Relaxed structures: RbMnCl3

One point defect at a time was put into RbMnCl3: Cl vacancy; Mn vacancy. The perfect cell has 40 atoms. Its lattice was held, and the atoms relaxed.

RbMnCl3 (Pm-3m), spin-polarized, relaxed in PBEsol:
{"group": "Pm-3m", "cell": {"a": 4.951}, "sites": [["Cl", "3c", 0, 0.5, 0.5], ["Mn", "1b", 0.5, 0.5, 0.5], ["Rb", "1a", 0, 0, 0]]}

A neutral Cl vacancy in RbMnCl3 (Pm-3m), 40-atom cell, spin-polarized, relaxed in PBEsol:
{"group": "P4/mmm", "cell": {"a": 9.903, "c": 9.903}, "sites": [["Cl", "1a", 0, 0, 0], ["Cl", "1c", 0.5, 0.5, 0], ["Cl", "1d", 0.5, 0.5, 0.5], ["Cl", "2e", 0, 0.5, 0.5], ["Cl", "2f", 0, 0.5, 0], ["Cl", "8s", 0, 0.2442, 0.2666], ["Cl", "8t", 0.2491, 0.5, 0.248], ["Mn", "2g", 0, 0, 0.2383], ["Mn", "2h", 0.5, 0.5, 0.2488], ["Mn", "4i", 0, 0.5, 0.2518], ["Rb", "4j", 0.2521, 0.2521, 0], ["Rb", "4k", 0.258, 0.258, 0.5]]}

A neutral Mn vacancy in RbMnCl3 (Pm-3m), 40-atom cell, spin-polarized, relaxed in PBEsol:
{"group": "Pm-3m", "cell": {"a": 9.903}, "sites": [["Cl", "6e", 0, 0, 0.2713], ["Cl", "6f", 0.2492, 0.5, 0.5], ["Cl", "12h", 0, 0.25, 0.5], ["Mn", "1b", 0.5, 0.5, 0.5], ["Mn", "3c", 0, 0.5, 0.5], ["Mn", "3d", 0, 0, 0.5], ["Rb", "8g", 0.2461, 0.2461, 0.2461]]}
